Relaxed structures: Fm-3m MgO(100) on C2/m As2Te3(100)

10 cells of MgO(100) on 2 of As2Te3(100), with [001] along [010]; the film is strained by −3.9% and −4.2% in the plane and +2.6% along its normal. The learned potential PET-MAD placed the film on the substrate, for up to three pairs of terminations. DFT then relaxed up to 6 Å on each side of the interface, with the rest of the substrate held and the rest of the film rigid, and the same atoms of each slab alone.

The interface (32 As, 90 Mg, 90 O and 48 Te atoms), relaxed in r2SCAN+rVV10:
260
Lattice="4.0217 0 0 0 20.045 0 0 0 61.44" pbc="T T F"
Te 2.009 5.13 6.634
Te 2.009 15.152 6.634
As 4.021 6.503 7.834
As 4.021 16.526 7.834
Te 4.013 1.828 8.048
Te 4.013 11.85 8.048
As 2.002 3.485 9.174
As 2.002 13.507 9.174
Te 2.004 8.779 9.482
Te 2.004 18.802 9.482
Te 4.019 5.363 10.198
Te 4.019 15.385 10.198
As 4.012 0.605 10.509
As 4.012 10.628 10.509
Te 2.004 2.265 11.629
Te 2.004 12.288 11.629
As 2.011 7.554 11.805
As 2.011 17.576 11.805
Te 0 8.959 13.012
Te 0 18.982 13.012
Te 0 4.615 14.003
Te 0 14.637 14.003
As 2.011 6.02 15.21
As 2.011 16.042 15.21
Te 2.011 1.298 15.386
Te 2.011 11.32 15.386
As 0 2.949 16.495
As 0 12.971 16.495
Te 0 8.182 16.765
Te 0 18.204 16.765
Te 2.011 4.8 17.553
Te 2.011 14.823 17.553
As 2.011 0.011 17.822
As 2.011 10.034 17.822
Te 0 1.662 18.931
Te 0 11.685 18.931
As 0 6.962 19.107
As 0 16.985 19.107
Te 2.011 8.367 20.314
Te 2.011 18.39 20.314
Te 2.011 4.023 21.306
Te 2.011 14.046 21.306
As 0 5.428 22.513
As 0 15.45 22.513
Te 0 0.706 22.689
Te 0 10.728 22.689
As 2.011 2.357 23.798
As 2.011 12.379 23.798
Te 2.011 7.59 24.068
Te 2.011 17.612 24.068
Te 0 4.208 24.855
Te 0 14.231 24.855
As 0 9.442 25.125
As 0 19.464 25.125
Te 2.011 1.07 26.234
Te 2.011 11.093 26.234
As 2.011 6.37 26.41
As 2.011 16.393 26.41
Te 0 7.775 27.617
Te 0 17.798 27.617
Te 0 3.431 28.609
Te 0 13.454 28.609
As 2.01 4.833 29.821
As 2.013 14.854 29.822
Te 2.023 0.162 29.957
Te 2.005 10.186 29.955
As 0.001 1.781 31.096
As 0.005 11.804 31.094
Te 4.006 7.057 31.302
Te 0.02 17.078 31.301
Te 2.02 3.613 32.156
Te 2.007 13.634 32.157
As 1.992 8.887 32.394
As 2.034 18.907 32.393
Te 0.017 0.489 33.544
Te 4.01 10.513 33.544
As 3.98 5.842 33.627
As 0.047 15.859 33.625
Te 1.988 7.242 34.816
Te 2.039 17.255 34.817
O 0.977 0.044 37.873
Mg 2.988 0.049 37.905
Mg 0.977 2.051 37.898
O 2.988 2.052 37.872
O 0.979 4.056 37.868
Mg 2.99 4.055 37.911
Mg 0.981 6.057 37.924
O 2.994 6.059 37.912
O 0.971 8.066 37.901
Mg 2.986 8.066 37.938
Mg 0.973 10.071 37.904
O 2.983 10.067 37.873
O 0.972 12.074 37.872
Mg 2.983 12.073 37.898
Mg 0.971 14.078 37.91
O 2.982 14.079 37.868
O 0.966 16.082 37.91
Mg 2.98 16.08 37.922
Mg 0.975 18.088 37.939
O 2.989 18.089 37.903
Mg 0.976 0.049 40.056
O 2.987 0.048 40.06
O 0.976 2.051 40.055
Mg 2.987 2.05 40.051
Mg 0.977 4.053 40.056
O 2.988 4.052 40.06
O 0.978 6.058 40.069
Mg 2.989 6.058 40.063
Mg 0.974 8.065 40.066
O 2.985 8.066 40.069
O 0.974 10.07 40.06
Mg 2.984 10.072 40.056
Mg 0.973 12.073 40.051
O 2.984 12.074 40.055
O 0.973 14.075 40.06
Mg 2.983 14.076 40.056
Mg 0.972 16.08 40.063
O 2.982 16.081 40.068
O 0.975 18.089 40.069
Mg 2.986 18.088 40.066
O 0.975 0.047 42.217
Mg 2.986 0.047 42.218
Mg 0.976 2.051 42.217
O 2.986 2.05 42.217
O 0.976 4.054 42.217
Mg 2.987 4.054 42.218
Mg 0.976 6.059 42.22
O 2.987 6.059 42.22
O 0.975 8.065 42.219
Mg 2.986 8.065 42.22
Mg 0.974 10.07 42.218
O 2.985 10.069 42.217
O 0.974 12.073 42.216
Mg 2.985 12.073 42.217
Mg 0.974 14.076 42.218
O 2.985 14.076 42.217
O 0.974 16.081 42.219
Mg 2.985 16.081 42.219
Mg 0.975 18.087 42.221
O 2.986 18.087 42.22
Mg 0.975 0.046 44.376
O 2.986 0.046 44.376
O 0.975 2.05 44.376
Mg 2.986 2.05 44.376
Mg 0.975 4.055 44.376
O 2.986 4.055 44.376
O 0.975 6.059 44.376
Mg 2.986 6.059 44.376
Mg 0.975 8.064 44.376
O 2.986 8.064 44.376
O 0.975 10.068 44.376
Mg 2.986 10.068 44.376
Mg 0.975 12.073 44.376
O 2.986 12.073 44.376
O 0.975 14.077 44.376
Mg 2.986 14.077 44.376
Mg 0.975 16.082 44.376
O 2.986 16.082 44.376
O 0.975 18.086 44.376
Mg 2.986 18.086 44.376
O 0.975 0.046 46.522
Mg 2.986 0.046 46.522
Mg 0.975 2.05 46.522
O 2.986 2.05 46.522
O 0.975 4.055 46.522
Mg 2.986 4.055 46.522
Mg 0.975 6.059 46.522
O 2.986 6.059 46.522
O 0.975 8.064 46.522
Mg 2.986 8.064 46.522
Mg 0.975 10.068 46.522
O 2.986 10.068 46.522
O 0.975 12.073 46.522
Mg 2.986 12.073 46.522
Mg 0.975 14.077 46.522
O 2.986 14.077 46.522
O 0.975 16.082 46.522
Mg 2.986 16.082 46.522
Mg 0.975 18.086 46.522
O 2.986 18.086 46.522
Mg 0.975 0.046 48.669
O 2.986 0.046 48.669
O 0.975 2.05 48.669
Mg 2.986 2.05 48.669
Mg 0.975 4.055 48.669
O 2.986 4.055 48.669
O 0.975 6.059 48.669
Mg 2.986 6.059 48.669
Mg 0.975 8.064 48.669
O 2.986 8.064 48.669
O 0.975 10.068 48.669
Mg 2.986 10.068 48.669
Mg 0.975 12.073 48.669
O 2.986 12.073 48.669
O 0.975 14.077 48.669
Mg 2.986 14.077 48.669
Mg 0.975 16.082 48.669
O 2.986 16.082 48.669
O 0.975 18.086 48.669
Mg 2.986 18.086 48.669
O 0.974 0.045 50.798
Mg 2.985 0.044 50.819
Mg 0.974 2.049 50.819
O 2.985 2.049 50.798
O 0.974 4.054 50.798
Mg 2.985 4.053 50.819
Mg 0.974 6.058 50.819
O 2.985 6.058 50.798
O 0.974 8.063 50.798
Mg 2.985 8.062 50.819
Mg 0.974 10.067 50.819
O 2.985 10.067 50.798
O 0.974 12.072 50.798
Mg 2.985 12.071 50.819
Mg 0.974 14.076 50.819
O 2.985 14.076 50.798
O 0.974 16.081 50.798
Mg 2.985 16.08 50.819
Mg 0.974 18.085 50.819
O 2.985 18.085 50.798
O 2.984 0.043 52.94
O 0.973 2.048 52.94
O 2.984 4.053 52.94
O 0.973 6.057 52.94
O 2.984 8.062 52.94
O 0.973 10.066 52.94
O 2.984 12.07 52.94
O 0.973 14.075 52.94
O 2.984 16.079 52.94
O 0.973 18.084 52.94
Mg 0.973 0.043 52.96
Mg 2.984 2.048 52.96
Mg 0.973 4.052 52.96
Mg 2.984 6.057 52.96
Mg 0.973 8.061 52.96
Mg 2.984 10.066 52.96
Mg 0.973 12.07 52.96
Mg 2.984 14.075 52.96
Mg 0.973 16.079 52.96
Mg 2.984 18.084 52.96
O 0.974 0.043 55.109
Mg 2.984 0.042 55.101
Mg 0.973 2.047 55.101
O 2.984 2.047 55.109
O 0.974 4.051 55.109
Mg 2.984 4.051 55.101
Mg 0.973 6.056 55.101
O 2.984 6.056 55.109
O 0.974 8.06 55.109
Mg 2.984 8.06 55.101
Mg 0.973 10.065 55.101
O 2.984 10.065 55.109
O 0.974 12.069 55.109
Mg 2.984 12.069 55.101
Mg 0.973 14.074 55.101
O 2.984 14.074 55.109
O 0.974 16.078 55.109
Mg 2.984 16.078 55.101
Mg 0.973 18.083 55.101
O 2.984 18.083 55.109

The strained slab of Fm-3m MgO(100) alone (90 Mg and 90 O atoms), relaxed in r2SCAN+rVV10:
180
Lattice="4.0217 0 0 0 20.045 0 0 0 30.24" pbc="T T F"
O 0.976 0.038 6.483
Mg 2.986 0.038 6.519
Mg 0.976 2.042 6.519
O 2.986 2.042 6.483
O 0.976 4.047 6.483
Mg 2.986 4.047 6.519
Mg 0.976 6.051 6.519
O 2.986 6.051 6.483
O 0.976 8.056 6.483
Mg 2.986 8.056 6.519
Mg 0.976 10.06 6.519
O 2.986 10.06 6.483
O 0.976 12.065 6.483
Mg 2.986 12.065 6.519
Mg 0.976 14.069 6.519
O 2.986 14.069 6.483
O 0.976 16.074 6.483
Mg 2.986 16.074 6.519
Mg 0.976 18.078 6.519
O 2.986 18.078 6.483
Mg 0.976 0.038 8.658
O 2.986 0.038 8.664
O 0.976 2.042 8.664
Mg 2.986 2.042 8.658
Mg 0.976 4.047 8.658
O 2.986 4.047 8.664
O 0.976 6.051 8.664
Mg 2.986 6.051 8.658
Mg 0.976 8.056 8.658
O 2.986 8.056 8.664
O 0.976 10.06 8.664
Mg 2.986 10.06 8.658
Mg 0.976 12.065 8.658
O 2.986 12.065 8.664
O 0.976 14.069 8.664
Mg 2.986 14.069 8.658
Mg 0.976 16.074 8.658
O 2.986 16.074 8.664
O 0.976 18.078 8.664
Mg 2.986 18.078 8.658
O 0.976 0.038 10.818
Mg 2.987 0.038 10.818
Mg 0.976 2.042 10.818
O 2.986 2.042 10.818
O 0.976 4.047 10.818
Mg 2.987 4.047 10.818
Mg 0.976 6.051 10.818
O 2.986 6.051 10.818
O 0.976 8.056 10.818
Mg 2.987 8.056 10.818
Mg 0.976 10.06 10.818
O 2.986 10.06 10.818
O 0.976 12.065 10.818
Mg 2.987 12.065 10.818
Mg 0.976 14.069 10.818
O 2.986 14.069 10.818
O 0.976 16.074 10.818
Mg 2.987 16.074 10.818
Mg 0.976 18.078 10.818
O 2.986 18.078 10.818
Mg 0.976 0.038 12.974
O 2.987 0.038 12.974
O 0.976 2.043 12.974
Mg 2.987 2.043 12.974
Mg 0.976 4.047 12.974
O 2.987 4.047 12.974
O 0.976 6.052 12.974
Mg 2.987 6.052 12.974
Mg 0.976 8.056 12.974
O 2.987 8.056 12.974
O 0.976 10.061 12.974
Mg 2.987 10.061 12.974
Mg 0.976 12.065 12.974
O 2.987 12.065 12.974
O 0.976 14.07 12.974
Mg 2.987 14.07 12.974
Mg 0.976 16.074 12.974
O 2.987 16.074 12.974
O 0.976 18.079 12.974
Mg 2.987 18.079 12.974
O 0.976 0.038 15.12
Mg 2.987 0.038 15.12
Mg 0.976 2.043 15.12
O 2.987 2.043 15.12
O 0.976 4.047 15.12
Mg 2.987 4.047 15.12
Mg 0.976 6.052 15.12
O 2.987 6.052 15.12
O 0.976 8.056 15.12
Mg 2.987 8.056 15.12
Mg 0.976 10.061 15.12
O 2.987 10.061 15.12
O 0.976 12.065 15.12
Mg 2.987 12.065 15.12
Mg 0.976 14.07 15.12
O 2.987 14.07 15.12
O 0.976 16.074 15.12
Mg 2.987 16.074 15.12
Mg 0.976 18.079 15.12
O 2.987 18.079 15.12
Mg 0.976 0.038 17.267
O 2.987 0.038 17.267
O 0.976 2.043 17.267
Mg 2.987 2.043 17.267
Mg 0.976 4.047 17.267
O 2.987 4.047 17.267
O 0.976 6.052 17.267
Mg 2.987 6.052 17.267
Mg 0.976 8.056 17.267
O 2.987 8.056 17.267
O 0.976 10.061 17.267
Mg 2.987 10.061 17.267
Mg 0.976 12.065 17.267
O 2.987 12.065 17.267
O 0.976 14.07 17.267
Mg 2.987 14.07 17.267
Mg 0.976 16.074 17.267
O 2.987 16.074 17.267
O 0.976 18.079 17.267
Mg 2.987 18.079 17.267
O 0.975 0.037 19.396
Mg 2.986 0.037 19.417
Mg 0.975 2.041 19.417
O 2.986 2.041 19.396
O 0.975 4.046 19.396
Mg 2.986 4.046 19.417
Mg 0.975 6.05 19.417
O 2.986 6.05 19.396
O 0.975 8.055 19.396
Mg 2.986 8.055 19.417
Mg 0.975 10.059 19.417
O 2.986 10.059 19.396
O 0.975 12.064 19.396
Mg 2.986 12.064 19.417
Mg 0.975 14.068 19.417
O 2.986 14.068 19.396
O 0.975 16.073 19.396
Mg 2.986 16.073 19.417
Mg 0.975 18.077 19.417
O 2.986 18.077 19.396
O 2.985 0.036 21.538
O 0.974 2.04 21.538
O 2.985 4.045 21.538
O 0.974 6.049 21.538
O 2.985 8.054 21.538
O 0.974 10.058 21.538
O 2.985 12.063 21.538
O 0.974 14.067 21.538
O 2.985 16.072 21.538
O 0.974 18.076 21.538
Mg 0.974 0.035 21.558
Mg 2.985 2.04 21.558
Mg 0.974 4.045 21.558
Mg 2.985 6.049 21.558
Mg 0.974 8.053 21.558
Mg 2.985 10.058 21.558
Mg 0.974 12.062 21.558
Mg 2.985 14.067 21.558
Mg 0.974 16.072 21.558
Mg 2.985 18.076 21.558
O 0.974 0.035 23.707
Mg 2.985 0.035 23.699
Mg 0.974 2.039 23.699
O 2.985 2.039 23.707
O 0.974 4.044 23.707
Mg 2.985 4.043 23.699
Mg 0.974 6.048 23.699
O 2.985 6.048 23.707
O 0.974 8.053 23.707
Mg 2.985 8.053 23.699
Mg 0.974 10.057 23.699
O 2.985 10.057 23.707
O 0.974 12.062 23.707
Mg 2.985 12.062 23.699
Mg 0.974 14.066 23.699
O 2.985 14.066 23.707
O 0.974 16.071 23.707
Mg 2.985 16.07 23.699
Mg 0.974 18.075 23.699
O 2.985 18.075 23.707
